Relaxed surfaces of Hf2VScGe4Se12 (C2)

Miller indices refer to the conventional cell with roughly a = 8.2 Å, b = 23.4 Å, c = 6.7 Å, beta = 127.7°. A slab's termination, or an adsorbate's site, needn't be the most stable one. Unless it was free, the lattice is the bulk crystal's, which may come from another functional.

A (11-1) slab (16 Ge, 8 Hf, 4 Sc, 48 Se and 4 V atoms), relaxed in r2SCAN+rVV10 with the first 26 atoms held:
80
Lattice="12.3572 0 0 -2.7171 12.9704 0 0 0 27.4373" pbc="T T F"
Se 0.57 0.464 11.843
Se -0.789 6.949 11.843
Hf 6.774 0.622 11.908
Hf 5.415 7.107 11.908
Se 1.6 4.024 12.339
Se 0.241 10.51 12.339
Se 4.256 1.284 12.807
Ge 9.977 1.294 12.8
Se 2.897 7.769 12.807
Ge 8.619 7.779 12.8
Se 5.419 5.048 13.638
Se 4.061 11.533 13.638
Se 7.829 2.088 13.8
Se 6.471 8.573 13.8
Ge 3.278 5.863 14.565
Se 8.836 5.871 14.588
Ge 1.919 12.349 14.565
Se 7.478 12.356 14.588
Se 11.503 3.061 15.002
Se 10.145 9.546 15.002
V 7.832 0.047 15.455
Se 1.53 0.215 15.458
V 6.474 6.533 15.455
Se 0.171 6.7 15.458
Ge 9.34 3.748 16.063
Ge 7.981 10.233 16.063
Se 8.286 0.988 7.464
Se 6.928 7.473 7.464
Ge 6.102 1.417 8.418
Ge 4.743 7.902 8.418
Se 11.459 1.171 8.55
Se 10.1 7.656 8.55
Se 0.472 4.929 8.826
Se -0.887 11.415 8.826
Se 2.838 2.104 9.312
Se 1.479 8.589 9.312
V 9.088 1.755 9.527
V 7.729 8.241 9.527
Ge 10.783 5.708 9.907
Se 4.159 5.814 9.87
Ge 9.425 12.194 9.907
Se 2.801 12.3 9.87
Hf 0.501 2.677 10.313
Se 6.93 2.774 10.308
Hf -0.857 9.162 10.313
Se 5.572 9.259 10.308
Sc 1.676 6.323 10.834
Sc 0.318 12.808 10.834
Se 7.736 6.264 10.995
Se 6.378 12.749 10.995
Se 10.304 3.402 11.078
Se 8.946 9.888 11.078
Ge 3.791 3.432 11.245
Ge 2.433 9.917 11.245
Se 5.638 1.031 16.259
Se 4.28 7.516 16.259
Hf 11.365 0.79 16.484
Se 2.908 3.481 16.525
Hf 10.006 7.275 16.484
Se 1.55 9.966 16.525
Sc 0.308 4.44 17.002
Sc -1.05 10.925 17.002
Se 6.357 4.466 17.12
Se 4.999 10.951 17.12
Se 9.01 1.35 17.439
Ge 2.112 1.393 17.444
Se 7.651 7.835 17.439
Ge 0.753 7.878 17.444
Hf 4.146 5.548 17.858
Hf 2.787 12.034 17.858
Se 10.299 5.094 17.984
Se 8.94 11.579 17.984
Se 0.163 2.168 18.55
Se -1.196 8.653 18.55
Se 1.622 6.147 18.808
Se 0.264 12.632 18.808
Ge 7.216 5.774 19.074
Ge 5.858 12.259 19.074
Se 5.029 6.358 20.023
Se 3.67 12.843 20.023

A (11-1) slab (16 Ge, 8 Hf, 4 Sc, 48 Se and 4 V atoms, net moment 1.5 μB), relaxed in r2SCAN+rVV10 with the first 26 atoms held:
80
Lattice="12.3572 0 0 -2.7171 12.9704 0 0 0 27.275" pbc="T T F"
Se 4.256 1.284 11.88
Ge 9.977 1.294 11.873
Se 2.897 7.769 11.88
Ge 8.619 7.779 11.873
Se 5.419 5.048 12.71
Se 4.061 11.533 12.71
Se 7.829 2.088 12.873
Se 6.471 8.573 12.873
Ge 3.278 5.863 13.638
Ge 1.919 12.349 13.638
Se 8.836 5.871 13.661
Se 7.478 12.356 13.661
Se 11.503 3.061 14.075
Se 10.145 9.546 14.075
V 7.832 0.047 14.528
Se 1.53 0.215 14.531
V 6.474 6.533 14.528
Se 0.171 6.7 14.531
Ge 9.34 3.748 15.136
Ge 7.981 10.233 15.136
Se 2.818 3.782 15.16
Se 1.46 10.267 15.16
Se 5.549 0.834 15.415
Se 4.19 7.319 15.415
Hf 11.532 0.823 15.558
Hf 10.174 7.308 15.558
Se 9.904 7.978 7.442
Se 11.08 1.589 7.468
Ge 4.008 7.87 7.584
Se 0.431 5.035 7.831
Se -0.906 11.479 7.796
Se 2.76 2.123 8.263
Se 1.581 8.676 8.349
Ge 10.568 5.793 8.773
V 7.877 8.398 8.807
Ge 9.238 12.227 8.776
V 9.244 2.013 8.919
Se 4.131 5.767 8.943
Se 7.001 2.566 9.023
Se 2.754 12.273 8.975
Se 5.508 9.168 9.129
Hf 0.452 2.758 9.261
Hf -0.93 9.265 9.267
Sc 1.59 6.356 9.836
Sc 0.253 12.817 9.802
Se 7.681 6.327 10.027
Se 6.399 12.856 10.023
Ge 3.696 3.366 10.226
Ge 2.446 10.158 10.316
Se 9.034 9.895 10.359
Se 10.357 3.382 10.505
Se 0.487 0.505 10.727
Se -0.842 7.02 10.738
Hf 6.642 0.677 10.931
Hf 5.263 7.12 11.033
Se 1.541 4.038 11.287
Se 0.178 10.587 11.29
Sc -1.061 11.07 15.972
Sc 0.316 4.486 16.078
Se 6.402 4.528 16.185
Se 8.996 1.479 16.341
Se 5.032 11.033 16.27
Se 7.656 7.965 16.352
Ge 1.084 8.034 16.476
Ge 2.54 2.06 17.022
Se 10.234 5.09 17.036
Se 8.878 11.567 17.041
Hf 4.059 5.243 17.207
Hf 2.683 11.764 17.24
Se 0.177 2.247 17.619
Se -1.055 8.692 17.556
Se 1.565 6.095 17.887
Ge 7.149 6.004 18.047
Se 0.172 12.451 17.976
Ge 5.751 12.565 18.103
Se 2.493 9.583 18.687
Se 3.69 3.194 18.769
Se 6.368 0.402 18.939
Se 5.058 6.697 19.014
Ge 0.34 10.326 19.376

A (110) slab (8 Ge, 4 Hf, 2 Sc, 24 Se and 2 V atoms), relaxed in r2SCAN+rVV10 with the first 12 atoms held:
40
Lattice="6.5498 0 0 -2.4866 12.1044 0 0 0 27.5539" pbc="T T F"
Se 4.462 3.807 11.964
Hf 3.394 9.697 11.995
Se 1.263 5.478 12.423
Se 4.494 7.342 12.834
Ge 5.882 0.917 12.912
Se 1.373 9.252 13.704
Se -1.892 11.086 13.85
Se 3.931 0.911 14.71
Ge 2.606 7.296 14.67
Se 0.751 2.913 15.207
Sc 2.606 10.689 15.606
Se 3.951 4.583 15.669
Se 3.24 11.145 7.343
Ge 4.198 9.209 8.318
Se 5.29 2.553 8.607
Se 2.264 4.724 8.887
Sc 6.411 0.195 9.465
Se -1.031 6.28 9.459
Ge 3.415 2.979 9.999
Se 2.364 8.151 9.998
Se -1.171 10.257 10.285
Hf 0.121 4.175 10.433
V 3.363 6.033 10.944
Se 1.527 1.823 10.973
Se 2.024 11.786 11.177
Ge 0.163 7.494 11.332
Ge 1.771 0.873 16.28
Se 4.044 8.559 16.41
Se 0.552 6.43 16.517
Hf 5.101 2.32 16.66
V 1.817 4.184 17.163
Se 0.605 10.009 17.33
Ge 5.056 5.454 17.611
Se 6.117 0.085 17.657
Hf 2.174 8.055 18.026
Se 2.886 2.108 18.154
Se -0.286 3.688 18.678
Se 3.039 5.665 18.971
Ge 1.755 11.147 19.243
Se 2.836 9.161 20.161
